Relaxed structures: Bi3AsTe6

In Bi3AsTe6, every Te atom was replaced by S or Se. Each began in the structure of Bi3AsTe6, and the atoms and the lattice relaxed within its symmetry.

Bi3AsTe6 (R3m), relaxed in r2SCAN+D3(BJ) (our DFT code):
{"group": "R3m", "cell": {"a": 4.304, "c": 61.836}, "sites": [["As", "3a", 0, 0, 0.605], ["Bi", "3a", 0, 0, 0.0001], ["Bi", "3a", 0, 0, 0.1057], ["Bi", "3a", 0, 0, 0.5062], ["Te", "3a", 0, 0, 0.2013], ["Te", "3a", 0, 0, 0.2999], ["Te", "3a", 0, 0, 0.4106], ["Te", "3a", 0, 0, 0.6955], ["Te", "3a", 0, 0, 0.806], ["Te", "3a", 0, 0, 0.9147]]}

Bi3AsTe6 (R3m), relaxed in rVV10 (our DFT code):
{"group": "R3m", "cell": {"a": 4.41, "c": 61.205}, "sites": [["As", "3a", 0, 0, 0.6041], ["Bi", "3a", 0, 0, 0.0011], ["Bi", "3a", 0, 0, 0.1048], ["Bi", "3a", 0, 0, 0.5069], ["Te", "3a", 0, 0, 0.2027], ["Te", "3a", 0, 0, 0.3001], ["Te", "3a", 0, 0, 0.409], ["Te", "3a", 0, 0, 0.6972], ["Te", "3a", 0, 0, 0.8059], ["Te", "3a", 0, 0, 0.9133]]}

Bi3AsTe6 (R3m), relaxed in LDA (CP2K):
{"group": "R3m", "cell": {"a": 4.289, "c": 59.274}, "sites": [["As", "3a", 0, 0, 0.3957], ["Bi", "3a", 0, 0, 0.493], ["Bi", "3a", 0, 0, 0.8953], ["Bi", "3a", 0, 0, 0.999], ["Te", "3a", 0, 0, 0.087], ["Te", "3a", 0, 0, 0.1941], ["Te", "3a", 0, 0, 0.3024], ["Te", "3a", 0, 0, 0.5916], ["Te", "3a", 0, 0, 0.7003], ["Te", "3a", 0, 0, 0.7966]]}

Bi3AsS6 (R3m), unstable to distortion according to a learned potential, relaxed in rVV10 (our DFT code):
{"group": "R3m", "cell": {"a": 3.992, "c": 55.146}, "sites": [["As", "3a", 0, 0, 0.6038], ["Bi", "3a", 0, 0, 0.0017], ["Bi", "3a", 0, 0, 0.1041], ["Bi", "3a", 0, 0, 0.5073], ["S", "3a", 0, 0, 0.2012], ["S", "3a", 0, 0, 0.3003], ["S", "3a", 0, 0, 0.4101], ["S", "3a", 0, 0, 0.696], ["S", "3a", 0, 0, 0.8057], ["S", "3a", 0, 0, 0.9148]]}

Bi3AsS6 (R3m), unstable to distortion according to a learned potential, relaxed in LDA (CP2K):
{"group": "R3m", "cell": {"a": 3.882, "c": 52.768}, "sites": [["As", "3a", 0, 0, 0.6037], ["Bi", "3a", 0, 0, 0.0018], ["Bi", "3a", 0, 0, 0.1037], ["Bi", "3a", 0, 0, 0.5079], ["S", "3a", 0, 0, 0.2033], ["S", "3a", 0, 0, 0.2996], ["S", "3a", 0, 0, 0.4083], ["S", "3a", 0, 0, 0.6974], ["S", "3a", 0, 0, 0.8057], ["S", "3a", 0, 0, 0.9138]]}

Bi3AsSe6 (R3m), relaxed in rVV10 (our DFT code):
{"group": "R3m", "cell": {"a": 4.146, "c": 57.257}, "sites": [["As", "3a", 0, 0, 0.6038], ["Bi", "3a", 0, 0, 0.0017], ["Bi", "3a", 0, 0, 0.1042], ["Bi", "3a", 0, 0, 0.5073], ["Se", "3a", 0, 0, 0.2024], ["Se", "3a", 0, 0, 0.3002], ["Se", "3a", 0, 0, 0.4091], ["Se", "3a", 0, 0, 0.697], ["Se", "3a", 0, 0, 0.8058], ["Se", "3a", 0, 0, 0.9135]]}

Bi3AsSe6 (R3m), relaxed in LDA (CP2K):
{"group": "R3m", "cell": {"a": 4.025, "c": 55.046}, "sites": [["As", "3a", 0, 0, 0.6038], ["Bi", "3a", 0, 0, 0.0016], ["Bi", "3a", 0, 0, 0.104], ["Bi", "3a", 0, 0, 0.5077], ["Se", "3a", 0, 0, 0.2038], ["Se", "3a", 0, 0, 0.2996], ["Se", "3a", 0, 0, 0.408], ["Se", "3a", 0, 0, 0.6979], ["Se", "3a", 0, 0, 0.8058], ["Se", "3a", 0, 0, 0.9129]]}
